Relaxed structures from a DFT study of the aqueous cleavage of the Ge-N bond of Ge(OH)3-NHGe(OH)3 (a cluster model of the oxidised surface of a nitride of Ge) by OH⁻; 3 further explicit waters

They can include metastable forms and fragments. Learned potentials proposed many of the starting structures.

The reactants' complex (2 Ge, 14 H, 1 N and 10 O atoms, charge -1, singlet), relaxed in B3LYP-D4 in a continuum of water:
27
pbc="F F F"
O 2.22 -0.346 1.996
Ge 1.98 -0.167 0.221
O 3.708 -0.285 -0.289
O 1.196 1.317 -0.199
N 1.116 -1.648 -0.457
Ge -0.641 -1.87 -0.84
O -1.638 -1.153 0.459
O -1.047 -3.6 -1.01
O -1.184 -1.227 -2.41
O -0.489 1.385 -2.155
O -2.445 1.371 -0.168
O -0.447 -0.226 2.821
O -0.47 2.248 1.561
H 1.33 -0.355 2.423
H 3.807 -0.15 -1.244
H 0.234 1.364 -1.431
H 1.724 -2.403 -0.773
H -2.001 -0.26 0.205
H -0.703 -4.134 -0.277
H -0.944 -0.266 -2.466
H -0.187 1.997 -2.841
H -1.912 1.475 -0.987
H -1.882 1.807 0.512
H -0.852 -0.676 2.045
H -0.495 0.723 2.567
H 0.236 1.937 0.895
H -0.216 3.139 1.842

The products' complex (2 Ge, 14 H, 1 N and 10 O atoms, charge -1, singlet), relaxed in B3LYP-D4 in a continuum of water:
27
pbc="F F F"
O 2.681 -1.397 -0.068
Ge 1.116 -1.928 -0.766
O 1.733 -3.257 -1.826
O 0.247 -0.704 -1.628
N 0.095 -2.561 0.657
Ge -1.901 0.515 1.101
O -3.428 0.096 1.93
O -1.84 2.265 1.341
O -1.996 0.018 -0.587
O -0.508 -0.226 1.928
O 1.203 1.685 -1.331
O -0.658 3.531 -0.725
O 1.95 0.957 1.252
H 2.538 -0.58 0.467
H 1.019 -3.662 -2.343
H -1.093 -0.279 -0.98
H -0.788 -2.971 0.342
H -3.56 -0.864 1.99
H -1.407 2.737 0.577
H 0.59 -3.274 1.198
H -0.296 -1.136 1.533
H 0.857 0.741 -1.504
H 1.881 1.856 -2
H -1.283 3.612 -1.462
H 0.021 2.874 -1.032
H 1.085 0.605 1.562
H 1.743 1.346 0.372

An intermediate (2 Ge, 14 H, 1 N and 10 O atoms, charge -1, singlet), relaxed in B3LYP-D4 in a continuum of water:
27
pbc="F F F"
O 2.283 -1.972 0.633
Ge 0.788 -2.126 -0.321
O 0.728 -3.907 -0.539
O 0.615 -1.174 -1.74
N -0.67 -1.663 0.847
Ge -1.494 0.273 0.878
O -2.924 -0.565 1.614
O -0.065 0.705 1.93
O -1.319 0.425 -0.91
O -2.33 1.93 1.059
O 2.07 1.081 -1.781
O -0.195 2.785 -1.656
O 2.514 0.725 0.922
H 2.482 -1.009 0.783
H 0.056 -4.167 -1.189
H -0.625 -0.198 -1.294
H -1.455 -2.283 0.62
H -3.618 0.09 1.794
H -0.204 1.596 2.288
H -0.414 -1.895 1.813
H -1.881 2.603 0.526
H 1.557 0.222 -1.802
H 1.371 1.769 -1.815
H -0.696 1.965 -1.409
H -0.584 3.076 -2.494
H 1.598 0.774 1.281
H 2.412 0.94 -0.039

An intermediate (2 Ge, 14 H, 1 N and 10 O atoms, charge -1, singlet), relaxed in B3LYP-D4 in a continuum of water:
27
pbc="F F F"
O -2.976 0.337 -0.43
Ge -1.447 1.126 -0.889
O -1.683 2.159 -2.33
O -0.983 2.286 0.399
N -0.194 -0.132 -1.263
Ge -0.072 -1.777 -0.395
O 0.333 -3.314 -1.295
O 1.792 -1.495 -0.145
O -1.969 -2.123 -0.559
O -0.319 -1.829 1.425
O 0.132 0.759 2.369
O 1.696 3.044 -0.272
O 2.582 0.737 1.042
H -2.782 -0.645 -0.419
H -2.11 3.003 -2.113
H -0.639 1.775 1.183
H 0.726 0.291 -1.395
H -0.475 -3.809 -1.499
H 2.23 -2.293 0.184
H -2.204 -2.353 -1.47
H -1.235 -2.085 1.613
H 1.059 0.843 2.049
H -0.103 -0.162 2.104
H 0.741 2.925 -0.086
H 2.102 2.255 0.15
H 3.453 0.608 1.445
H 2.345 -0.132 0.598

An intermediate (2 Ge, 14 H, 1 N and 10 O atoms, charge -1, singlet), relaxed in B3LYP-D4 in a continuum of water:
27
pbc="F F F"
O 0.443 -0.69 -2.309
Ge 1.023 -1.915 -1.177
O 2.667 -1.688 -0.575
O 1.155 -3.492 -1.998
N -0.205 -1.904 0.244
Ge -1.076 0.043 0.95
O -2.543 -1.023 1.126
O 0.205 -0.167 2.242
O -0.716 0.801 -0.587
O -1.833 1.501 1.846
O -2.171 2.987 -0.842
O 1.489 2.278 -0.549
O 2.66 0.4 1.098
H -0.073 -0.027 -1.713
H 2.723 -0.905 0.047
H 0.349 -3.721 -2.487
H -1.026 -2.454 -0.027
H -3.246 -0.494 1.535
H 0.082 0.536 2.9
H 0.195 -2.375 1.062
H -2.124 2.155 1.189
H -1.627 2.141 -0.814
H -3.02 2.726 -1.225
H 0.641 1.738 -0.571
H 1.829 2.247 -1.455
H 1.836 0.17 1.59
H 2.363 1.129 0.5
